Relaxed structures from a DFT study of Bi on Mo's site at the 1/2⟨111⟩ screw dislocation in Mo (Im-3m)

They can include metastable forms and reference structures, such as a clean host or a free molecule. Learned potentials proposed many of the starting structures, and made any amorphous part.

The defect in the dipole's cell (BiMo692), relaxed in PBEsol with the first 510 atoms held:
693
Lattice="26.8772 -24.396 1.3538 26.8772 24.396 -1.3538 0 0 8.1315" pbc="T T T"
Mo 27.551 21.079 -1.038
Mo 37.763 12.198 -0.619
Mo 14.741 12.197 -0.55
Mo 18.612 9.994 -0.378
Mo 18.611 14.401 -0.379
Mo 33.944 14.419 -0.445
Mo 18.619 5.584 -0.28
Mo 22.465 7.778 -0.258
Mo 30.125 7.75 -0.296
Mo 26.304 9.98 -0.275
Mo 22.466 12.197 -0.3
Mo 30.128 12.197 -0.337
Mo 26.304 14.414 -0.275
Mo 22.464 16.616 -0.258
Mo 30.125 16.645 -0.294
Mo 26.291 5.543 -0.197
Mo 26.291 18.851 -0.195
Mo 30.104 21.093 -0.162
Mo 18.591 1.157 -0.052
Mo 9.552 3.385 -0.087
Mo 22.445 3.35 -0.132
Mo 26.25 1.105 -0.048
Mo 26.25 23.29 -0.046
Mo 9.573 7.785 0.066
Mo 18.54 -3.298 0.217
Mo 14.756 -1.093 0.219
Mo 13.46 5.582 0.335
Mo 13.452 9.99 0.295
Mo 36.489 14.414 0.348
Mo 4.481 -1.073 0.375
Mo 50.574 -1.123 0.409
Mo 14.707 -5.544 0.492
Mo 8.275 1.167 0.533
Mo 17.328 7.789 0.514
Mo 17.321 12.197 0.467
Mo 32.672 12.197 0.495
Mo 32.671 16.646 0.538
Mo 37.745 -9.991 0.606
Mo 4.43 3.369 0.609
Mo 21.183 9.991 0.593
Mo 28.854 9.975 0.601
Mo 25.027 12.197 0.622
Mo 21.183 14.403 0.593
Mo 28.854 14.42 0.602
Mo 10.887 -7.77 0.749
Mo 13.476 1.164 0.683
Mo 17.332 3.379 0.684
Mo 28.844 5.531 0.683
Mo 21.181 5.573 0.682
Mo 25.023 7.767 0.661
Mo 25.022 16.627 0.661
Mo 21.18 18.821 0.681
Mo 28.843 18.864 0.685
Mo 10.882 -3.336 0.824
Mo 24.998 3.333 0.777
Mo 8.274 5.585 0.841
Mo 24.997 21.062 0.779
Mo 24.946 -1.106 0.948
Mo 21.143 1.14 0.86
Mo 7.066 -5.528 0.996
Mo 28.752 -3.35 1.032
Mo 17.288 -1.068 1.019
Mo 24.905 -18.852 1.096
Mo 24.905 -5.544 1.097
Mo 21.092 -3.304 1.065
Mo 12.16 3.405 1.129
Mo 12.16 7.783 1.13
Mo 32.578 -18.811 1.182
Mo 21.071 -16.646 1.194
Mo 28.732 -16.617 1.158
Mo 24.893 -14.415 1.175
Mo 21.069 -12.198 1.237
Mo 28.731 -12.198 1.2
Mo 24.893 -9.98 1.175
Mo 21.071 -7.75 1.196
Mo 28.732 -7.779 1.159
Mo 49.321 -3.351 1.222
Mo 7.031 -1.067 1.238
Mo 32.585 -14.402 1.279
Mo 17.252 -9.977 1.346
Mo 32.585 -9.994 1.279
Mo 17.254 -5.528 1.26
Mo 16.033 9.992 1.327
Mo 35.216 12.198 1.302
Mo 16.033 14.403 1.326
Mo 35.217 16.638 1.335
Mo 36.455 -12.198 1.45
Mo 13.438 -3.337 1.432
Mo 3.176 1.141 1.397
Mo 16.046 5.584 1.418
Mo 31.4 9.973 1.448
Mo 31.4 14.422 1.449
Mo 13.434 -12.198 1.52
Mo 13.433 -7.771 1.506
Mo 19.9 7.787 1.502
Mo 23.747 9.985 1.53
Mo 19.897 12.197 1.456
Mo 27.58 12.197 1.513
Mo 23.747 14.409 1.53
Mo 19.899 16.607 1.502
Mo 31.394 18.871 1.538
Mo 40.328 -9.991 1.648
Mo 10.846 1.166 1.581
Mo 6.988 3.379 1.576
Mo 19.891 3.368 1.649
Mo 23.737 5.558 1.61
Mo 27.576 7.757 1.552
Mo 27.576 16.637 1.553
Mo 23.736 18.836 1.611
Mo 16.045 1.166 1.726
Mo 27.551 3.316 1.671
Mo 27.551 21.079 1.672
Mo 27.5 -23.273 1.845
Mo 9.613 -5.544 1.763
Mo 27.5 -1.123 1.845
Mo 23.697 1.122 1.766
Mo 23.645 -21.079 1.938
Mo 23.645 -3.317 1.94
Mo 19.838 -1.074 1.882
Mo 10.861 5.582 1.923
Mo 27.46 -18.837 2
Mo 27.46 -5.559 2.001
Mo 5.78 -3.297 2.04
Mo 9.564 -1.092 2.039
Mo 23.621 -16.638 2.058
Mo 31.297 -16.608 2.109
Mo 27.449 -14.409 2.081
Mo 23.616 -12.198 2.098
Mo 27.449 -9.986 2.081
Mo 23.62 -7.758 2.059
Mo 31.297 -7.788 2.109
Mo 19.802 -5.525 2.075
Mo 15.989 -3.308 2.129
Mo 37.763 12.198 2.091
Mo 19.796 -14.423 2.162
Mo 31.3 -12.198 2.155
Mo 19.796 -9.974 2.163
Mo 1.927 -1.089 2.201
Mo 14.747 7.785 2.193
Mo 14.741 12.197 2.161
Mo 35.164 -14.403 2.285
Mo 15.981 -12.198 2.309
Mo 35.163 -9.993 2.284
Mo 15.98 -7.759 2.277
Mo 51.823 1.105 2.303
Mo 5.729 1.157 2.31
Mo 14.768 3.384 2.347
Mo 18.612 9.994 2.332
Mo 18.611 14.401 2.332
Mo 33.944 14.419 2.266
Mo 18.619 5.584 2.431
Mo 30.125 7.75 2.415
Mo 26.304 9.98 2.436
Mo 22.466 12.197 2.411
Mo 30.128 12.197 2.373
Mo 26.304 14.414 2.436
Mo 30.125 16.645 2.417
Mo 39.037 -12.198 2.483
Mo 12.16 -9.986 2.483
Mo 12.16 -5.555 2.483
Mo 12.159 -1.109 2.486
Mo 26.291 5.543 2.514
Mo 22.465 7.778 2.452
Mo 22.464 16.616 2.452
Mo 26.291 18.851 2.515
Mo 30.104 21.093 2.549
Mo 9.552 3.385 2.624
Mo 22.445 3.35 2.579
Mo 26.25 1.105 2.663
Mo 18.591 1.157 2.659
Mo 26.25 23.29 2.665
Mo 26.199 -21.062 2.832
Mo 8.331 -3.307 2.838
Mo 26.198 -3.333 2.834
Mo 22.392 -1.089 2.766
Mo 9.573 7.785 2.777
Mo 22.353 -18.865 2.926
Mo 30.016 -18.822 2.929
Mo 26.174 -16.628 2.949
Mo 26.174 -7.768 2.95
Mo 30.016 -5.574 2.929
Mo 22.352 -5.531 2.928
Mo 18.54 -3.298 2.928
Mo 14.756 -1.093 2.93
Mo 22.342 -14.42 3.009
Mo 30.013 -14.404 3.018
Mo 26.17 -12.198 2.989
Mo 22.342 -9.975 3.01
Mo 30.013 -9.992 3.018
Mo 13.46 5.582 3.046
Mo 13.452 9.99 3.005
Mo 33.869 -16.606 3.099
Mo 18.525 -12.198 3.116
Mo 33.875 -12.198 3.144
Mo 18.525 -7.75 3.074
Mo 4.481 -1.073 3.086
Mo 50.574 -1.123 3.12
Mo 36.489 14.414 3.059
Mo 14.707 -5.544 3.203
Mo 8.275 1.167 3.243
Mo 17.328 7.789 3.224
Mo 17.321 12.197 3.178
Mo 32.672 12.197 3.205
Mo 32.671 16.646 3.249
Mo 37.745 -14.406 3.317
Mo 14.708 -9.982 3.263
Mo 37.745 -9.991 3.316
Mo 4.43 3.369 3.32
Mo 21.183 9.991 3.303
Mo 28.854 9.975 3.312
Mo 25.027 12.197 3.332
Mo 21.183 14.403 3.303
Mo 28.854 14.42 3.313
Mo 13.476 1.164 3.394
Mo 17.332 3.379 3.394
Mo 28.844 5.531 3.393
Mo 21.181 5.573 3.393
Mo 25.023 7.767 3.371
Mo 25.022 16.627 3.372
Mo 21.18 18.821 3.392
Mo 28.844 18.864 3.396
Mo 10.887 -7.77 3.459
Mo 10.882 -3.336 3.535
Mo 24.998 3.333 3.488
Mo 24.997 21.062 3.489
Mo 21.143 1.14 3.571
Mo 8.274 5.585 3.552
Mo 28.753 -21.045 3.743
Mo 7.066 -5.528 3.707
Mo 28.752 -3.35 3.743
Mo 17.288 -1.068 3.73
Mo 24.946 -1.106 3.658
Mo 24.905 -18.852 3.806
Mo 24.905 -5.544 3.808
Mo 21.092 -3.304 3.775
Mo 12.16 3.405 3.839
Mo 12.16 7.783 3.84
Mo 32.578 -18.811 3.893
Mo 21.071 -16.646 3.905
Mo 28.732 -16.617 3.869
Mo 24.893 -14.415 3.885
Mo 21.069 -12.198 3.948
Mo 28.731 -12.198 3.911
Mo 24.893 -9.98 3.886
Mo 21.071 -7.75 3.906
Mo 28.732 -7.779 3.869
Mo 49.321 -3.351 3.932
Mo 7.031 -1.067 3.949
Mo 32.585 -14.402 3.989
Mo 32.585 -9.994 3.989
Mo 17.254 -5.528 3.97
Mo 16.033 9.992 4.037
Mo 35.216 12.198 4.013
Mo 16.033 14.403 4.036
Mo 35.217 16.638 4.045
Mo 17.253 -9.977 4.056
Mo 13.438 -3.337 4.143
Mo 3.176 1.141 4.108
Mo 16.046 5.584 4.129
Mo 13.434 -12.198 4.23
Mo 36.455 -12.198 4.161
Mo 13.433 -7.771 4.217
Mo 19.9 7.787 4.213
Mo 23.747 9.985 4.24
Mo 31.4 9.973 4.158
Mo 19.897 12.197 4.166
Mo 27.58 12.197 4.223
Mo 23.747 14.409 4.24
Mo 31.4 14.422 4.159
Mo 19.899 16.607 4.212
Mo 31.394 18.871 4.248
Mo 10.846 1.166 4.292
Mo 6.988 3.379 4.286
Mo 23.737 5.558 4.321
Mo 27.576 7.757 4.262
Mo 27.576 16.637 4.264
Mo 23.736 18.836 4.321
Mo 40.328 -9.991 4.359
Mo 16.045 1.166 4.437
Mo 27.551 3.316 4.381
Mo 19.891 3.368 4.359
Mo 27.551 21.079 4.383
Mo 9.613 -5.544 4.473
Mo 23.697 1.122 4.476
Mo 27.5 -23.273 4.556
Mo 23.645 -21.079 4.649
Mo 19.838 -1.074 4.593
Mo 27.5 -1.123 4.556
Mo 10.861 5.582 4.634
Mo 27.46 -18.837 4.71
Mo 27.46 -5.559 4.711
Mo 23.645 -3.317 4.651
Mo 9.564 -1.092 4.749
Mo 23.621 -16.638 4.768
Mo 31.297 -16.608 4.82
Mo 27.449 -14.409 4.792
Mo 23.616 -12.198 4.809
Mo 27.449 -9.986 4.792
Mo 23.62 -7.758 4.77
Mo 31.297 -7.788 4.819
Mo 19.802 -5.525 4.785
Mo 5.78 -3.298 4.751
Mo 15.989 -3.308 4.839
Mo 37.763 12.198 4.802
Mo 19.796 -14.423 4.873
Mo 31.3 -12.198 4.865
Mo 19.796 -9.974 4.874
Mo 1.927 -1.089 4.911
Mo 14.747 7.785 4.903
Mo 14.741 12.197 4.871
Mo 35.164 -14.403 4.996
Mo 15.981 -12.198 5.019
Mo 35.163 -9.993 4.995
Mo 15.98 -7.759 4.987
Mo 51.823 1.105 5.013
Mo 5.729 1.157 5.021
Mo 18.612 9.994 5.043
Mo 18.611 14.401 5.042
Mo 33.944 14.419 4.976
Mo 14.768 3.384 5.058
Mo 18.619 5.584 5.141
Mo 30.125 7.75 5.125
Mo 26.304 9.98 5.146
Mo 22.466 12.197 5.121
Mo 30.128 12.197 5.084
Mo 26.304 14.414 5.146
Mo 30.125 16.645 5.127
Mo 39.037 -12.198 5.193
Mo 12.16 -9.986 5.193
Mo 12.16 -5.555 5.193
Mo 12.159 -1.109 5.196
Mo 26.291 5.543 5.224
Mo 22.465 7.778 5.163
Mo 22.464 16.616 5.163
Mo 26.291 18.851 5.226
Mo 9.552 3.385 5.334
Mo 22.445 3.35 5.289
Mo 30.104 21.093 5.259
Mo 26.25 1.105 5.373
Mo 18.591 1.157 5.369
Mo 26.25 23.29 5.375
Mo 26.199 -21.062 5.543
Mo 8.331 -3.307 5.549
Mo 26.198 -3.333 5.544
Mo 22.392 -1.089 5.476
Mo 9.573 7.785 5.487
Mo 22.353 -18.865 5.636
Mo 30.016 -18.822 5.64
Mo 30.016 -5.574 5.639
Mo 22.352 -5.531 5.639
Mo 18.54 -3.298 5.638
Mo 14.756 -1.093 5.64
Mo 26.174 -16.628 5.66
Mo 22.342 -14.42 5.719
Mo 30.013 -14.404 5.729
Mo 26.17 -12.198 5.7
Mo 22.342 -9.975 5.72
Mo 30.013 -9.992 5.729
Mo 26.174 -7.768 5.661
Mo 13.452 9.99 5.716
Mo 33.869 -16.606 5.809
Mo 18.525 -12.198 5.827
Mo 18.525 -7.75 5.785
Mo 4.481 -1.073 5.796
Mo 50.574 -1.123 5.83
Mo 13.46 5.582 5.756
Mo 36.489 14.414 5.769
Mo 33.875 -12.198 5.854
Mo 14.707 -5.544 5.913
Mo 17.328 7.789 5.935
Mo 17.321 12.197 5.888
Mo 32.672 12.197 5.916
Mo 37.745 -14.406 6.027
Mo 14.708 -9.982 5.973
Mo 37.745 -9.991 6.027
Mo 8.275 1.167 5.954
Mo 4.43 3.369 6.03
Mo 21.183 9.991 6.014
Mo 28.854 9.975 6.022
Mo 25.027 12.197 6.043
Mo 21.183 14.403 6.014
Mo 28.854 14.42 6.024
Mo 32.671 16.646 5.96
Mo 13.476 1.164 6.105
Mo 17.332 3.379 6.105
Mo 28.844 5.531 6.104
Mo 21.181 5.573 6.103
Mo 25.023 7.767 6.082
Mo 25.022 16.627 6.083
Mo 21.18 18.821 6.103
Mo 28.844 18.864 6.107
Mo 10.887 -7.77 6.17
Mo 10.882 -3.336 6.245
Mo 24.998 3.333 6.198
Mo 24.997 21.062 6.2
Mo 21.143 1.14 6.281
Mo 8.274 5.585 6.262
Mo 7.066 -5.528 6.417
Mo 17.288 -1.068 6.44
Mo 24.946 -1.106 6.369
Mo 28.753 -21.045 6.454
Mo 24.905 -18.852 6.517
Mo 24.905 -5.544 6.518
Mo 28.752 -3.35 6.453
Mo 21.092 -3.304 6.486
Mo 32.578 -18.811 6.603
Mo 21.071 -16.646 6.615
Mo 28.732 -16.617 6.579
Mo 24.893 -14.415 6.596
Mo 28.731 -12.198 6.621
Mo 24.893 -9.98 6.596
Mo 21.071 -7.75 6.617
Mo 28.732 -7.779 6.58
Mo 49.321 -3.351 6.643
Mo 12.16 3.405 6.55
Mo 12.16 7.783 6.551
Mo 32.585 -14.402 6.7
Mo 21.069 -12.198 6.658
Mo 32.585 -9.994 6.7
Mo 17.254 -5.528 6.681
Mo 7.031 -1.067 6.659
Mo 16.033 9.992 6.748
Mo 35.216 12.198 6.724
Mo 16.033 14.403 6.747
Mo 17.253 -9.977 6.767
Mo 3.176 1.141 6.819
Mo 16.046 5.584 6.839
Mo 35.217 16.638 6.756
Mo 13.434 -12.198 6.941
Mo 36.455 -12.198 6.871
Mo 13.433 -7.771 6.927
Mo 13.438 -3.337 6.854
Mo 19.9 7.787 6.924
Mo 31.4 9.973 6.869
Mo 19.897 12.197 6.877
Mo 27.58 12.197 6.934
Mo 31.4 14.422 6.87
Mo 19.899 16.607 6.923
Mo 10.846 1.166 7.003
Mo 6.988 3.379 6.997
Mo 23.737 5.558 7.032
Mo 27.576 7.757 6.973
Mo 23.747 9.985 6.951
Mo 23.747 14.409 6.951
Mo 27.576 16.637 6.974
Mo 23.736 18.836 7.032
Mo 31.394 18.871 6.959
Mo 40.328 -9.991 7.069
Mo 16.045 1.166 7.148
Mo 27.551 3.316 7.092
Mo 19.891 3.368 7.07
Mo 9.613 -5.544 7.184
Mo 23.697 1.122 7.187
Mo 27.5 -23.273 7.266
Mo 19.838 -1.074 7.304
Mo 27.5 -1.123 7.266
Mo 10.861 5.582 7.345
Mo 23.645 -21.079 7.359
Mo 27.46 -18.837 7.421
Mo 27.46 -5.559 7.421
Mo 23.645 -3.317 7.361
Mo 23.621 -16.638 7.479
Mo 31.297 -16.608 7.53
Mo 27.449 -14.409 7.502
Mo 23.616 -12.198 7.519
Mo 27.449 -9.986 7.502
Mo 23.62 -7.758 7.48
Mo 31.297 -7.788 7.529
Mo 19.802 -5.525 7.496
Mo 5.78 -3.297 7.462
Mo 15.989 -3.308 7.55
Mo 9.564 -1.092 7.46
Mo 19.796 -14.423 7.583
Mo 31.3 -12.198 7.575
Mo 19.796 -9.974 7.584
Mo 1.927 -1.089 7.622
Mo 14.747 7.785 7.614
Mo 35.164 -14.403 7.705
Mo 15.981 -12.198 7.729
Mo 35.163 -9.993 7.705
Mo 15.98 -7.759 7.698
Mo 51.823 1.105 7.724
Mo 5.729 1.157 7.732
Mo 14.768 3.384 7.769
Mo 39.037 -12.198 7.903
Mo 12.16 -9.986 7.904
Mo 12.16 -5.555 7.904
Mo 12.159 -1.109 7.907
Mo 22.392 -1.089 8.187
Mo 26.199 -21.062 8.253
Mo 22.353 -18.865 8.346
Mo 30.016 -5.574 8.349
Mo 22.352 -5.531 8.349
Mo 8.33 -3.307 8.26
Mo 26.198 -3.333 8.254
Mo 30.016 -18.822 8.35
Mo 26.174 -16.628 8.37
Mo 22.342 -14.42 8.429
Mo 30.013 -14.404 8.439
Mo 26.17 -12.198 8.41
Mo 22.342 -9.975 8.43
Mo 30.013 -9.992 8.439
Mo 26.174 -7.768 8.371
Mo 33.869 -16.606 8.519
Mo 18.525 -12.198 8.537
Mo 18.525 -7.75 8.495
Mo 33.875 -12.198 8.564
Mo 37.745 -14.406 8.737
Mo 14.708 -9.982 8.684
Mo 28.753 -21.045 9.164
Mo 33.944 9.977 -0.442
Mo 30.097 3.305 -0.158
Mo 44.139 5.533 -0.109
Mo 40.386 3.355 0.015
Mo 40.31 7.769 0.149
Mo 33.857 -3.385 0.225
Mo 37.686 -1.19 0.217
Mo 46.772 -3.373 0.286
Mo 42.949 -1.18 0.336
Mo 36.487 5.545 0.418
Mo 36.49 9.981 0.35
Mo 46.729 1.071 0.515
Mo 32.671 7.752 0.54
Mo 37.736 -5.584 0.567
Mo 36.322 1.101 0.744
Mo 32.637 3.3 0.697
Mo 42.912 3.32 0.738
Mo 46.685 5.527 0.712
Mo 41.623 -7.787 0.833
Mo 28.796 1.088 0.851
Mo 42.856 7.757 0.915
Mo 41.652 -3.383 0.988
Mo 32.592 -1.162 0.966
Mo 45.496 -5.588 1.069
Bi 39.036 1.101 1.131
Mo 39.036 5.559 1.128
Mo 39.037 9.986 1.129
Mo 32.577 -5.587 1.183
Mo 17.253 -14.417 1.343
Mo 36.421 -3.383 1.263
Mo 45.481 -1.163 1.287
Mo 35.218 7.758 1.342
Mo 36.451 -7.786 1.42
Mo 49.278 1.088 1.404
Mo 41.752 1.099 1.505
Mo 35.162 3.32 1.515
Mo 31.389 5.528 1.542
Mo 45.437 3.299 1.556
Mo 40.337 -5.584 1.686
Mo 31.345 1.073 1.739
Mo 41.587 5.545 1.838
Mo 44.204 -7.791 1.865
Mo 35.124 -1.179 1.917
Mo 41.584 9.981 1.907
Mo 31.301 -3.372 1.968
Mo 44.216 -3.385 2.028
Mo 40.386 -1.19 2.037
Mo 37.764 7.769 2.107
Mo 35.151 -5.586 2.199
Mo 48.029 -1.144 2.207
Mo 37.688 3.355 2.241
Mo 44.197 1.066 2.349
Mo 33.943 9.979 2.267
Mo 47.977 3.305 2.413
Mo 33.934 5.533 2.365
Mo 39.036 -7.784 2.482
Mo 39.041 -3.409 2.486
Mo 33.866 1.062 2.622
Mo 30.097 3.305 2.553
Mo 44.136 5.53 2.603
Mo 42.924 -5.588 2.765
Mo 30.047 -1.143 2.757
Mo 40.318 3.334 2.771
Mo 33.859 -3.384 2.933
Mo 40.31 7.769 2.859
Mo 46.771 -3.372 2.997
Mo 37.698 -1.194 2.979
Mo 18.526 -16.644 3.069
Mo 33.87 -7.791 3.098
Mo 42.934 -1.175 3.054
Mo 36.479 5.551 3.133
Mo 36.489 9.983 3.061
Mo 46.734 1.071 3.228
Mo 37.736 -5.579 3.274
Mo 32.671 7.752 3.252
Mo 32.641 3.3 3.411
Mo 46.683 5.526 3.423
Mo 41.623 -7.787 3.543
Mo 36.376 1.069 3.472
Mo 42.883 3.311 3.457
Mo 28.798 1.088 3.56
Mo 42.856 7.758 3.627
Mo 41.652 -3.39 3.693
Mo 32.59 -1.161 3.679
Mo 45.496 -5.588 3.78
Mo 39.033 5.558 3.841
Mo 39.037 9.985 3.84
Mo 32.577 -5.587 3.893
Mo 36.431 -3.376 3.976
Mo 45.481 -1.16 3.993
Mo 38.958 1.117 3.955
Mo 17.253 -14.42 4.053
Mo 36.45 -7.786 4.131
Mo 49.274 1.088 4.114
Mo 35.215 7.765 4.054
Mo 41.642 1.084 4.229
Mo 35.184 3.307 4.226
Mo 45.426 3.295 4.264
Mo 31.39 5.527 4.254
Mo 40.337 -5.582 4.397
Mo 31.343 1.072 4.454
Mo 41.584 5.539 4.538
Mo 44.204 -7.791 4.575
Mo 35.126 -1.18 4.631
Mo 41.584 9.984 4.615
Mo 31.304 -3.37 4.678
Mo 44.212 -3.384 4.738
Mo 40.364 -1.173 4.709
Mo 37.763 7.769 4.816
Mo 35.149 -5.589 4.906
Mo 48.029 -1.146 4.919
Mo 37.737 3.348 4.918
Mo 33.945 9.976 4.978
Mo 44.181 1.063 5.056
Mo 47.977 3.306 5.123
Mo 33.939 5.531 5.074
Mo 39.037 -7.784 5.192
Mo 39.037 -3.405 5.192
Mo 33.893 1.063 5.328
Mo 30.097 3.306 5.262
Mo 44.134 5.531 5.312
Mo 42.924 -5.59 5.478
Mo 30.045 -1.144 5.466
Mo 40.338 3.347 5.467
Mo 33.861 -3.385 5.646
Mo 40.311 7.768 5.572
Mo 46.77 -3.371 5.707
Mo 37.709 -1.173 5.675
Mo 18.527 -16.644 5.778
Mo 33.869 -7.791 5.808
Mo 42.948 -1.181 5.753
Mo 36.49 5.539 5.85
Mo 36.49 9.984 5.773
Mo 46.731 1.071 5.932
Mo 37.736 -5.582 5.986
Mo 32.669 7.752 5.963
Mo 32.647 3.295 6.121
Mo 46.684 5.527 6.133
Mo 36.433 1.085 6.154
Mo 42.89 3.307 6.16
Mo 41.623 -7.787 6.253
Mo 28.8 1.088 6.272
Mo 42.859 7.764 6.334
Mo 41.643 -3.376 6.406
Mo 32.593 -1.16 6.391
Mo 39.112 1.118 6.438
Mo 45.496 -5.588 6.49
Mo 39.04 5.559 6.546
Mo 39.038 9.985 6.549
Mo 32.577 -5.587 6.603
Mo 36.422 -3.39 6.69
Mo 45.484 -1.161 6.705
Mo 17.252 -14.42 6.764
Mo 36.451 -7.787 6.841
Mo 49.276 1.088 6.826
Mo 35.218 7.759 6.761
Mo 41.697 1.068 6.91
Mo 35.191 3.312 6.928
Mo 45.433 3.299 6.974
Mo 31.391 5.526 6.963
Mo 40.337 -5.58 7.11
Mo 31.339 1.072 7.157
Mo 44.204 -7.791 7.286
Mo 35.14 -1.175 7.33
Mo 41.594 5.551 7.254
Mo 41.585 9.983 7.328
Mo 31.302 -3.371 7.388
Mo 40.375 -1.196 7.404
Mo 44.214 -3.384 7.45
Mo 37.764 7.769 7.53
Mo 35.149 -5.588 7.618
Mo 48.027 -1.144 7.629
Mo 37.757 3.336 7.615
Mo 44.207 1.062 7.762
Mo 47.977 3.304 7.833
Mo 33.938 5.53 7.784
Mo 39.037 -7.784 7.902
Mo 39.032 -3.409 7.897
Mo 33.876 1.067 8.036
Mo 42.923 -5.586 8.184
Mo 30.046 -1.143 8.178
Mo 18.525 -16.645 8.489
Mo 33.87 -7.791 8.519
